Relaxed point defects in MgZn3Se4 (I-42m)

Each is one defect in a periodic cell, named by the atoms that it adds and removes. Nearby atoms may have rearranged, and its site needn't be the most stable one. Unless it was free, the lattice is the bulk crystal's, which may come from another functional.

Rb in place of one Mg atom (Mg5RbSe24Zn18, charge -1), loosely relaxed in r2SCAN:
48
Lattice="2.8694 -8.6082 -5.733 2.8694 8.6082 -5.733 8.6082 -2.8694 5.733" pbc="T T T"
Zn 5.792 -2.869 -8.573
Zn 8.652 -0.051 -8.583
Zn 5.7 2.877 -8.517
Se 4.354 -1.436 -7.155
Se 10.168 -1.393 -7.189
Se 7.18 1.376 -7.234
Se 4.29 4.369 -7.166
Se 7.287 -4.234 -7.147
Zn 5.836 -0.043 -5.792
Zn 5.866 -5.664 -5.735
Mg 2.876 -2.892 -5.686
Mg 8.719 -2.802 -5.663
Zn 11.503 -0.049 -5.653
Mg 8.582 2.849 -5.721
Mg 2.851 2.869 -5.669
Zn 5.643 5.757 -5.697
Se 4.467 1.358 -4.381
Se 7.049 4.315 -4.352
Se 10.018 1.317 -4.311
Se 7.142 -7.142 -4.245
Se 4.347 -4.403 -4.248
Se 10.075 -4.355 -4.184
Se 7.133 -1.43 -4.228
Se 4.406 7.098 -4.157
Se 12.71 -1.297 -4
Zn 2.978 -0.014 -2.958
Zn 5.726 -2.914 -2.853
Zn 11.406 2.769 -2.899
Zn 5.724 2.866 -2.865
Zn 8.503 5.686 -2.947
Zn 8.609 -5.776 -2.821
Zn 8.58 -0.017 -2.818
Zn 11.438 -2.881 -2.739
Se 2.036 1.987 -1.997
Se 9.653 3.956 -1.772
Se 4.222 -1.524 -1.475
Se 7.096 1.386 -1.45
Se 10.025 -7.256 -1.428
Se 7.211 -4.286 -1.434
Se 9.936 -1.485 -1.365
Mg 5.675 -0.077 0.029
Zn 8.471 2.864 -0.033
Zn 8.567 -2.889 0.07
Se 9.992 1.624 1.38
Se 9.979 -4.293 1.512
Se 7.203 -1.474 1.529
Zn 8.657 0.121 2.775
Rb 8.659 -2.6 5.22

Rb in place of one Mg atom (Mg5RbSe24Zn18, charge +1), loosely relaxed in r2SCAN:
48
Lattice="2.8694 -8.6082 -5.733 2.8694 8.6082 -5.733 8.6082 -2.8694 5.733" pbc="T T T"
Zn 5.599 -2.666 -8.865
Zn 8.563 -0.166 -8.493
Zn 5.566 2.762 -8.497
Se 4.27 -1.491 -7.208
Se 7.132 1.338 -7.209
Se 4.277 4.364 -7.188
Se 10.001 -1.57 -7.119
Zn 5.785 -0.142 -5.863
Mg 8.615 2.793 -5.753
Mg 8.499 -3.034 -5.657
Zn 5.625 5.737 -5.696
Mg 2.87 -2.876 -5.599
Zn 11.403 -0.211 -5.588
Zn 5.692 -5.849 -5.002
Se 4.429 1.375 -4.511
Se 7.158 4.368 -4.398
Se 7.061 -1.491 -4.262
Se 10.04 1.309 -4.279
Se 4.342 7.217 -4.326
Se 10.002 -4.458 -4.221
Se 12.85 -1.51 -4.199
Se 7.252 -7.252 -3.975
Se 4.264 -4.307 -3.991
Zn 3.269 -0.085 -3.062
Zn 5.873 2.782 -3.132
Zn 11.422 -2.913 -2.88
Zn 8.553 -0.058 -2.893
Zn 11.364 2.809 -2.858
Zn 8.538 5.669 -2.858
Zn 5.777 -2.864 -2.688
Zn 8.662 -5.746 -2.643
Se 4.224 4.242 -1.9
Se 2.63 2.54 -1.629
Se 9.796 4.095 -1.575
Se 9.929 -1.528 -1.488
Se 7.075 1.391 -1.547
Se 4.252 -1.456 -1.37
Se 10.001 -7.293 -1.259
Se 7.258 -4.252 -1.334
Mg 11.404 -0.026 -0.097
Zn 8.406 2.849 -0.13
Zn 8.638 -2.824 0.106
Mg 5.733 -0.008 0.076
Se 9.942 1.559 1.28
Se 10.022 -4.184 1.619
Se 7.253 -1.432 1.605
Zn 8.411 0.438 2.666
Rb 9.001 -2.312 4.732

Rb in place of one Mg atom (Mg5RbSe24Zn18, charge +3), loosely relaxed in r2SCAN:
48
Lattice="2.8694 -8.6082 -5.733 2.8694 8.6082 -5.733 8.6082 -2.8694 5.733" pbc="T T T"
Se 6.53 -0.783 -9.926
Zn 5.513 -2.665 -8.717
Zn 8.385 0.02 -8.47
Zn 5.731 2.628 -8.316
Se 9.851 -1.605 -7.318
Se 4.205 4.229 -7.25
Se 4.241 -1.599 -6.989
Se 7.192 1.353 -6.893
Zn 5.743 -0.175 -5.72
Mg 8.52 -3.006 -5.613
Mg 2.818 -3.049 -5.491
Mg 8.749 2.82 -5.55
Zn 5.728 -5.753 -4.979
Se 4.392 1.368 -4.409
Se 7.141 4.378 -4.361
Se 10.057 -4.447 -4.226
Se 7.056 -1.536 -4.187
Se 10.163 1.172 -4.225
Se 13.357 -1.975 -4.036
Se 7.206 -7.238 -3.944
Se 4.238 -4.361 -3.844
Zn 3.263 -0.287 -3.203
Zn 5.86 2.77 -3.073
Zn 8.549 -0.125 -2.87
Zn 11.377 2.847 -2.857
Zn 8.66 -5.706 -2.677
Zn 11.502 -3.091 -2.745
Zn 5.781 -2.882 -2.621
Se 4.339 4.415 -1.914
Se 2.708 2.795 -1.58
Se 9.83 4.174 -1.604
Se 10.031 -1.551 -1.532
Se 7.132 1.404 -1.545
Se 4.203 -1.423 -1.351
Se 10.011 -7.342 -1.338
Se 7.267 -4.281 -1.305
Zn 8.168 -8.552 -0.39
Zn 3.06 -3.276 -0.407
Zn 8.464 2.893 -0.163
Zn 8.692 -2.827 0.01
Mg 11.378 -0.074 -0.001
Mg 5.676 0.084 0.05
Se 9.973 1.611 1.274
Se 7.235 -1.416 1.446
Se 9.971 -4.247 1.563
Zn 8.277 0.511 2.439
Zn 5.736 -2.88 2.787
Rb 9.033 -2.114 4.377

Rb in place of one Mg atom (Mg5RbSe24Zn18, atomic moments summing to 0.7 μB), relaxed in r2SCAN:
48
Lattice="2.8694 -8.6082 -5.733 2.8694 8.6082 -5.733 8.6082 -2.8694 5.733" pbc="T T T"
Zn 5.796 -2.81 -8.583
Zn 8.637 -0.019 -8.565
Zn 5.72 2.862 -8.548
Se 7.246 -4.262 -7.194
Se 4.348 -1.415 -7.158
Se 10.143 -1.402 -7.179
Se 7.164 1.391 -7.202
Se 4.322 4.37 -7.18
Zn 5.815 -0.039 -5.776
Mg 2.886 -2.867 -5.672
Mg 8.68 -2.832 -5.672
Zn 11.523 -0.062 -5.664
Mg 8.602 2.863 -5.726
Zn 5.642 5.782 -5.687
Zn 5.887 -5.624 -5.645
Se 4.428 1.383 -4.36
Se 10.027 1.304 -4.316
Se 7.052 4.325 -4.345
Se 7.164 -7.117 -4.205
Se 4.356 -4.366 -4.223
Se 10.088 -4.347 -4.196
Se 7.127 -1.424 -4.233
Se 4.396 7.152 -4.182
Se 12.798 -1.337 -4.093
Zn 8.486 5.724 -2.951
Zn 2.997 0.003 -2.936
Zn 11.466 2.732 -2.943
Zn 5.737 2.852 -2.871
Zn 8.635 -5.744 -2.789
Zn 5.733 -2.889 -2.83
Zn 11.479 -2.853 -2.781
Zn 8.579 -0.028 -2.822
Se 9.53 3.797 -1.889
Se 1.972 1.944 -1.84
Se 10.034 -7.232 -1.404
Se 7.224 -4.259 -1.423
Se 4.231 -1.5 -1.448
Se 9.956 -1.489 -1.4
Se 7.082 1.36 -1.446
Mg 11.466 0 0.005
Zn 8.444 2.805 0.016
Zn 8.585 -2.866 0.059
Mg 5.681 -0.076 0.08
Se 10.033 1.595 1.399
Se 9.986 -4.257 1.535
Se 7.241 -1.472 1.567
Zn 8.656 0.157 2.81
Rb 8.518 -2.788 5.012

Rb in place of one Mg atom (Mg5RbSe24Zn18, charge +2, atomic moments summing to 0.7 μB), loosely relaxed in r2SCAN:
48
Lattice="2.8694 -8.6082 -5.733 2.8694 8.6082 -5.733 8.6082 -2.8694 5.733" pbc="T T T"
Zn 5.591 -2.703 -8.835
Zn 8.579 -0.145 -8.501
Zn 5.625 2.78 -8.475
Se 4.276 -1.493 -7.199
Se 7.142 1.327 -7.193
Se 4.266 4.357 -7.187
Se 10.004 -1.589 -7.138
Zn 5.785 -0.144 -5.847
Mg 8.493 -3.04 -5.654
Zn 11.398 -0.192 -5.678
Mg 8.624 2.798 -5.75
Zn 5.613 5.752 -5.739
Mg 2.868 -2.876 -5.592
Zn 5.707 -5.84 -5.009
Se 4.43 1.372 -4.506
Se 7.132 4.381 -4.409
Se 7.065 -1.493 -4.257
Se 10.072 1.301 -4.257
Se 4.325 7.207 -4.289
Se 10.007 -4.467 -4.226
Se 12.788 -1.451 -4.134
Se 7.257 -7.247 -3.978
Se 4.271 -4.304 -3.992
Zn 3.269 -0.09 -3.064
Zn 5.869 2.781 -3.136
Zn 8.551 -0.063 -2.894
Zn 11.402 2.828 -2.866
Zn 8.548 5.656 -2.894
Zn 11.402 -2.954 -2.849
Zn 5.781 -2.864 -2.686
Zn 8.654 -5.737 -2.645
Se 4.228 4.23 -1.891
Se 7.082 1.394 -1.555
Se 2.624 2.543 -1.633
Se 9.795 4.095 -1.581
Se 9.927 -1.529 -1.49
Se 4.25 -1.454 -1.371
Se 10.005 -7.285 -1.272
Se 7.257 -4.25 -1.33
Mg 11.399 -0.04 -0.083
Zn 8.413 2.841 -0.133
Zn 8.639 -2.829 0.101
Mg 5.735 -0.005 0.071
Se 9.94 1.558 1.28
Se 10.021 -4.178 1.619
Se 7.251 -1.441 1.595
Zn 8.393 0.431 2.641
Rb 8.975 -2.294 4.75
